Relaxed structures: In0.1875Al0.125Ga0.6875As0.625P0.375/Al0.75Ga0.25As0.875P0.125 on GaAs(001)

Each layer is strained to the substrate's lattice, and an alloy is one quasirandom cell.

A superlattice of the two layers (Al21As37Ga22In5P11), relaxed in r2SCAN:
96
Lattice="7.9917 0 0 0 7.9917 0 0 0 33.8256" pbc="T T T"
In 3.983 4.043 0.631
Ga 0.01 4.01 0.681
Ga 4.031 7.929 0.654
Ga 7.953 7.968 0.703
P 5.982 7.888 2.02
As 2.006 0 2.093
As 6.075 4.088 2.128
As 1.919 3.984 2.177
In 5.992 1.919 3.531
Ga 1.986 6.003 3.523
Ga 6.011 6.065 3.524
Ga 1.994 1.982 3.572
As 3.986 5.997 4.921
As 0.017 6.022 4.954
As 0.079 1.987 5.068
As 3.913 1.995 5.07
Al 4.017 4.046 6.406
Ga 7.984 4.042 6.41
Ga 3.923 7.941 6.402
Ga 0.083 7.962 6.417
P 5.995 4.11 7.724
As 6.004 7.898 7.697
As 2.011 4.013 7.834
P 1.996 7.968 7.807
Al 2.024 1.926 9.176
In 5.976 2.029 9.162
Ga 6.013 5.982 9.187
Ga 1.99 6.055 9.2
P 0.015 6.002 10.549
P 3.994 6.083 10.473
P 3.903 1.877 10.582
As 0.094 1.986 10.666
In 3.943 4.016 11.919
Ga 4.007 7.938 11.946
Ga 0.048 4.077 11.952
Ga 7.973 7.905 11.987
P 5.983 7.883 13.28
As 6.078 4.092 13.356
As 2 7.955 13.411
As 1.909 4.015 13.507
In 6.019 1.93 14.77
Ga 1.967 1.972 14.847
Ga 5.997 6.054 14.776
Ga 1.987 6.007 14.89
As 4.024 5.995 16.239
As 3.926 2.003 16.292
As 7.955 6.018 16.263
As 0.066 1.982 16.363
Al 4.034 4.01 17.685
Al 7.946 4.028 17.703
Al 0.004 7.966 17.72
Ga 3.986 7.983 17.665
As 2.005 4.03 19.068
P 5.98 4.008 19.067
As 2.012 7.964 19.108
As 5.974 7.987 19.09
Al 5.986 2.048 20.429
Al 2 2.012 20.453
Al 2.046 5.985 20.529
Al 5.941 5.951 20.467
As 7.984 2.008 21.848
As 3.998 2.011 21.85
P 4.008 5.984 21.866
As 7.974 5.989 21.853
Ga 3.995 4.039 23.237
Ga 4.002 7.952 23.223
Al 7.982 0 23.253
Al 7.987 4.001 23.264
As 2.004 4.001 24.655
As 5.984 4.002 24.659
As 2.003 7.99 24.658
As 5.986 7.989 24.662
Al 2.011 2.008 26.073
Al 5.98 2.003 26.061
Ga 2.003 5.987 26.077
Al 5.985 5.993 26.068
As 4.003 2.015 27.49
As 7.985 2.023 27.469
As 4.002 5.98 27.496
As 7.982 5.974 27.475
Al 7.988 7.991 28.837
Ga 3.998 0.004 28.881
Al 4.033 3.993 28.935
Al 7.953 4.001 28.93
As 1.974 0.002 30.257
As 2 3.995 30.315
P 5.991 4.005 30.305
As 6.016 7.986 30.266
Al 6.012 2.024 31.638
Al 1.978 1.971 31.695
Al 2.028 6.022 31.69
Al 5.971 5.973 31.67
As 4.015 1.895 33.02
P 3.999 6.09 32.987
As 7.971 1.992 33.115
As 0.007 5.994 33.076
